Relaxed structures from a DFT study of SiCl3F adsorbed on Si-terminated Mo3Si(110)

They can include metastable forms and reference structures, such as a clean host or a free molecule. Learned potentials proposed many of the starting structures, and made any amorphous part.

A slab (Cl3FMo48Si25), relaxed in rev-vdW-DF2 with the first 32 atoms held:
77
Lattice="11.9807 0 0 -3.9936 11.2955 0 0 0 25" pbc="T T F"
Si 5.99 0 6
Si 9.984 1.412 6
Si 1.997 2.824 6
Si 5.99 4.236 6
Si -1.997 5.648 6
Si 1.997 7.06 6
Si 5.99 8.472 6
Si -1.997 9.884 6
Mo 0.499 0.706 6.865
Mo 3.494 0.706 6.865
Mo -0.499 3.53 6.865
Mo 8.486 3.53 6.865
Mo 4.493 6.354 6.865
Mo 7.488 6.354 6.865
Mo 0.499 9.178 6.865
Mo 3.494 9.178 6.865
Mo 7.987 0.706 7.729
Mo 5.99 2.118 7.729
Mo 3.994 3.53 7.729
Mo 1.997 4.942 7.729
Mo 0 6.354 7.729
Mo -1.997 7.766 7.729
Mo 7.987 9.178 7.729
Mo 5.99 10.589 7.729
Mo 1.498 2.118 8.594
Mo 10.483 2.118 8.594
Mo 6.489 4.942 8.594
Mo 9.485 4.942 8.594
Mo 2.496 7.766 8.594
Mo 5.491 7.766 8.594
Mo -1.498 10.589 8.594
Mo 1.498 10.589 8.594
Si 0.009 0.013 9.437
Si 3.985 1.399 9.437
Si 7.996 2.836 9.442
Si -0.009 4.223 9.436
Si 4.003 5.661 9.438
Si 7.978 7.046 9.437
Si 0.01 8.484 9.437
Si 3.983 9.87 9.441
Mo 9.421 0.62 10.313
Mo 6.552 0.791 10.318
Mo 5.433 3.445 10.317
Mo 2.555 3.616 10.318
Mo 1.438 6.27 10.319
Mo -1.438 6.438 10.319
Mo -2.555 9.091 10.317
Mo 6.548 9.262 10.316
Mo 1.997 0.706 11.161
Mo 0.002 2.119 11.158
Mo 9.983 3.531 11.162
Mo 7.988 4.942 11.164
Mo 5.99 6.354 11.161
Mo 3.994 7.766 11.165
Mo 1.998 9.178 11.164
Mo -0.002 10.588 11.16
Mo 4.442 2.053 12.1
Mo 7.533 2.18 12.124
Mo 0.452 4.876 12.104
Mo 3.537 5.007 12.106
Mo 8.443 7.7 12.106
Mo -0.453 7.831 12.104
Mo 4.449 10.529 12.12
Mo 7.537 10.653 12.099
Si 6.026 0.068 12.678
Si 9.949 1.346 12.666
Si 2.04 2.887 12.689
Si 5.939 4.175 12.683
Si -1.952 5.709 12.691
Si 1.952 6.997 12.691
Si 6.042 8.534 12.683
Si -2.041 9.819 12.688
Cl 7.707 2.366 15.582
Cl 4.13 10.329 15.597
Cl 10.726 1.052 16.184
Si 8.726 0.804 16.402
F 8.389 0.767 17.952

A slab (Cl3FMo48Si25), relaxed in rev-vdW-DF2 with the first 32 atoms held:
77
Lattice="11.9807 0 0 -3.9936 11.2955 0 0 0 25" pbc="T T F"
Si 5.99 0 6
Si 9.984 1.412 6
Si 1.997 2.824 6
Si 5.99 4.236 6
Si -1.997 5.648 6
Si 1.997 7.06 6
Si 5.99 8.472 6
Si -1.997 9.884 6
Mo 0.499 0.706 6.865
Mo 3.494 0.706 6.865
Mo -0.499 3.53 6.865
Mo 8.486 3.53 6.865
Mo 4.493 6.354 6.865
Mo 7.488 6.354 6.865
Mo 0.499 9.178 6.865
Mo 3.494 9.178 6.865
Mo 7.987 0.706 7.729
Mo 5.99 2.118 7.729
Mo 3.994 3.53 7.729
Mo 1.997 4.942 7.729
Mo 0 6.354 7.729
Mo -1.997 7.766 7.729
Mo 7.987 9.178 7.729
Mo 5.99 10.589 7.729
Mo 1.498 2.118 8.594
Mo 10.483 2.118 8.594
Mo 6.489 4.942 8.594
Mo 9.485 4.942 8.594
Mo 2.496 7.766 8.594
Mo 5.491 7.766 8.594
Mo -1.498 10.589 8.594
Mo 1.498 10.589 8.594
Si 0.008 0.013 9.438
Si 3.984 1.397 9.438
Si 7.994 2.834 9.442
Si -0.01 4.222 9.437
Si 4.003 5.66 9.438
Si 7.977 7.046 9.437
Si 0.01 8.486 9.437
Si 3.983 9.87 9.438
Mo 9.422 0.623 10.315
Mo 6.551 0.793 10.324
Mo 5.434 3.443 10.315
Mo 2.555 3.615 10.318
Mo 1.437 6.268 10.317
Mo -1.438 6.439 10.314
Mo -2.556 9.092 10.317
Mo 6.55 9.262 10.318
Mo 1.994 0.704 11.162
Mo -0.001 2.118 11.161
Mo 9.982 3.529 11.162
Mo 7.987 4.939 11.162
Mo 5.99 6.353 11.161
Mo 3.993 7.763 11.162
Mo 1.996 9.176 11.162
Mo -0.001 10.588 11.162
Mo 4.443 2.05 12.098
Mo 7.532 2.181 12.138
Mo 0.452 4.878 12.104
Mo 3.536 5.006 12.107
Mo 8.442 7.7 12.104
Mo -0.454 7.83 12.103
Mo 4.445 10.52 12.098
Mo 7.535 10.651 12.107
Si 6.033 0.06 12.69
Si 9.946 1.341 12.679
Si 2.039 2.886 12.688
Si 5.936 4.177 12.679
Si -1.952 5.711 12.678
Si 1.95 6.995 12.689
Si 6.035 8.532 12.688
Si -2.042 9.818 12.689
Cl 7.602 2.282 15.496
Cl 10.627 3.65 15.843
Cl 7.9 5.589 15.843
Si 8.672 3.788 16.363
F 8.554 3.621 17.936

A slab (Cl3FMo48Si25), relaxed in rev-vdW-DF2 with the first 32 atoms held:
77
Lattice="11.9807 0 0 -3.9936 11.2955 0 0 0 25" pbc="T T F"
Si 5.99 0 6
Si 9.984 1.412 6
Si 1.997 2.824 6
Si 5.99 4.236 6
Si -1.997 5.648 6
Si 1.997 7.06 6
Si 5.99 8.472 6
Si -1.997 9.884 6
Mo 0.499 0.706 6.865
Mo 3.494 0.706 6.865
Mo -0.499 3.53 6.865
Mo 8.486 3.53 6.865
Mo 4.493 6.354 6.865
Mo 7.488 6.354 6.865
Mo 0.499 9.178 6.865
Mo 3.494 9.178 6.865
Mo 7.987 0.706 7.729
Mo 5.99 2.118 7.729
Mo 3.994 3.53 7.729
Mo 1.997 4.942 7.729
Mo 0 6.354 7.729
Mo -1.997 7.766 7.729
Mo 7.987 9.178 7.729
Mo 5.99 10.589 7.729
Mo 1.498 2.118 8.594
Mo 10.483 2.118 8.594
Mo 6.489 4.942 8.594
Mo 9.485 4.942 8.594
Mo 2.496 7.766 8.594
Mo 5.491 7.766 8.594
Mo -1.498 10.589 8.594
Mo 1.498 10.589 8.594
Si 0.008 0.013 9.438
Si 3.984 1.397 9.438
Si 7.994 2.834 9.442
Si -0.01 4.222 9.437
Si 4.003 5.66 9.438
Si 7.977 7.046 9.437
Si 0.01 8.486 9.437
Si 3.983 9.87 9.438
Mo 9.422 0.623 10.316
Mo 6.551 0.793 10.324
Mo 5.434 3.443 10.315
Mo 2.556 3.615 10.318
Mo 1.437 6.268 10.317
Mo -1.438 6.439 10.314
Mo -2.556 9.092 10.317
Mo 6.55 9.262 10.318
Mo 1.994 0.704 11.162
Mo -0.001 2.118 11.161
Mo 9.982 3.529 11.162
Mo 7.987 4.939 11.162
Mo 5.99 6.353 11.161
Mo 3.993 7.763 11.162
Mo 1.996 9.176 11.162
Mo -0.001 10.588 11.162
Mo 4.443 2.05 12.097
Mo 7.533 2.181 12.137
Mo 0.453 4.878 12.104
Mo 3.536 5.006 12.107
Mo 8.441 7.7 12.104
Mo -0.454 7.83 12.103
Mo 4.445 10.52 12.098
Mo 7.535 10.651 12.107
Si 6.033 0.061 12.69
Si 9.946 1.341 12.68
Si 2.039 2.886 12.688
Si 5.936 4.176 12.679
Si -1.952 5.711 12.678
Si 1.95 6.995 12.689
Si 6.035 8.532 12.688
Si -2.042 9.818 12.689
Cl 7.595 2.274 15.512
Cl 10.604 3.682 15.843
Cl 7.851 5.587 15.826
Si 8.647 3.801 16.362
F 8.532 3.649 17.936

A slab (Cl3FMo48Si25), relaxed in rev-vdW-DF2 with the first 32 atoms held:
77
Lattice="11.9807 0 0 -3.9936 11.2955 0 0 0 25" pbc="T T F"
Si 5.99 0 6
Si 9.984 1.412 6
Si 1.997 2.824 6
Si 5.99 4.236 6
Si -1.997 5.648 6
Si 1.997 7.06 6
Si 5.99 8.472 6
Si -1.997 9.884 6
Mo 0.499 0.706 6.865
Mo 3.494 0.706 6.865
Mo -0.499 3.53 6.865
Mo 8.486 3.53 6.865
Mo 4.493 6.354 6.865
Mo 7.488 6.354 6.865
Mo 0.499 9.178 6.865
Mo 3.494 9.178 6.865
Mo 7.987 0.706 7.729
Mo 5.99 2.118 7.729
Mo 3.994 3.53 7.729
Mo 1.997 4.942 7.729
Mo 0 6.354 7.729
Mo -1.997 7.766 7.729
Mo 7.987 9.178 7.729
Mo 5.99 10.589 7.729
Mo 1.498 2.118 8.594
Mo 10.483 2.118 8.594
Mo 6.489 4.942 8.594
Mo 9.485 4.942 8.594
Mo 2.496 7.766 8.594
Mo 5.491 7.766 8.594
Mo -1.498 10.589 8.594
Mo 1.498 10.589 8.594
Si 0.01 0.014 9.437
Si 3.984 1.399 9.438
Si 7.996 2.836 9.436
Si -0.009 4.224 9.442
Si 4.002 5.661 9.437
Si 7.978 7.047 9.437
Si 0.01 8.485 9.441
Si 3.984 9.871 9.437
Mo 9.425 0.622 10.319
Mo 6.549 0.79 10.319
Mo 5.432 3.444 10.318
Mo 2.554 3.615 10.317
Mo 1.436 6.268 10.318
Mo -1.434 6.44 10.313
Mo -2.554 9.093 10.316
Mo 6.549 9.264 10.317
Mo 1.997 0.706 11.161
Mo -0.001 2.117 11.164
Mo 9.985 3.529 11.162
Mo 7.985 4.941 11.158
Mo 5.99 6.354 11.161
Mo 3.995 7.767 11.16
Mo 1.996 9.178 11.164
Mo 0 10.59 11.165
Mo 4.45 2.053 12.106
Mo 7.535 2.184 12.104
Mo 0.454 4.88 12.125
Mo 3.545 5.008 12.1
Mo 8.437 7.702 12.099
Mo -0.455 7.826 12.118
Mo 4.446 10.524 12.104
Mo 7.531 10.655 12.106
Si 6.036 0.063 12.691
Si 9.939 1.35 12.691
Si 2.049 2.884 12.682
Si 5.947 4.173 12.689
Si -1.962 5.715 12.666
Si 1.961 6.992 12.679
Si 6.035 8.536 12.688
Si -2.048 9.82 12.684
Cl 0.287 4.673 15.566
Cl -0.134 8.005 15.621
Cl 9.249 5.976 16.188
Si -0.732 6.225 16.406
F -0.392 6.242 17.955

A slab (Cl3FMo48Si25), relaxed in rev-vdW-DF2 with the first 32 atoms held:
77
Lattice="11.9807 0 0 -3.9936 11.2955 0 0 0 25" pbc="T T F"
Si 5.99 0 6
Si 9.984 1.412 6
Si 1.997 2.824 6
Si 5.99 4.236 6
Si -1.997 5.648 6
Si 1.997 7.06 6
Si 5.99 8.472 6
Si -1.997 9.884 6
Mo 0.499 0.706 6.865
Mo 3.494 0.706 6.865
Mo -0.499 3.53 6.865
Mo 8.486 3.53 6.865
Mo 4.493 6.354 6.865
Mo 7.488 6.354 6.865
Mo 0.499 9.178 6.865
Mo 3.494 9.178 6.865
Mo 7.987 0.706 7.729
Mo 5.99 2.118 7.729
Mo 3.994 3.53 7.729
Mo 1.997 4.942 7.729
Mo 0 6.354 7.729
Mo -1.997 7.766 7.729
Mo 7.987 9.178 7.729
Mo 5.99 10.589 7.729
Mo 1.498 2.118 8.594
Mo 10.483 2.118 8.594
Mo 6.489 4.942 8.594
Mo 9.485 4.942 8.594
Mo 2.496 7.766 8.594
Mo 5.491 7.766 8.594
Mo -1.498 10.589 8.594
Mo 1.498 10.589 8.594
Si 0.007 0.01 9.442
Si 3.984 1.398 9.437
Si 7.997 2.836 9.438
Si -0.01 4.222 9.437
Si 4.004 5.662 9.437
Si 7.976 7.046 9.438
Si 0.008 8.485 9.438
Si 3.985 9.869 9.438
Mo 9.428 0.62 10.316
Mo 6.549 0.791 10.318
Mo 5.431 3.444 10.317
Mo 2.556 3.615 10.314
Mo 1.437 6.268 10.317
Mo -1.438 6.438 10.318
Mo -2.558 9.095 10.316
Mo 6.551 9.264 10.324
Mo 1.994 0.705 11.162
Mo -0.001 2.115 11.162
Mo 9.984 3.529 11.161
Mo 7.986 4.939 11.162
Mo 5.989 6.352 11.162
Mo 3.992 7.764 11.162
Mo 1.994 9.176 11.162
Mo -0.001 10.589 11.161
Mo 4.446 2.054 12.104
Mo 7.53 2.182 12.107
Mo 0.454 4.876 12.104
Mo 3.54 5.006 12.103
Mo 8.439 7.696 12.097
Mo -0.452 7.827 12.107
Mo 4.443 10.522 12.097
Mo 7.532 10.652 12.138
Si 6.032 0.062 12.688
Si 9.93 1.353 12.679
Si 2.042 2.887 12.679
Si 5.944 4.171 12.689
Si -1.952 5.708 12.688
Si 1.952 6.994 12.689
Si 6.033 8.532 12.69
Si -2.035 9.813 12.679
Cl 7.587 10.733 15.51
Cl 2.625 0.811 15.839
Cl -0.107 2.746 15.844
Si 0.672 0.948 16.366
F 0.561 0.786 17.94
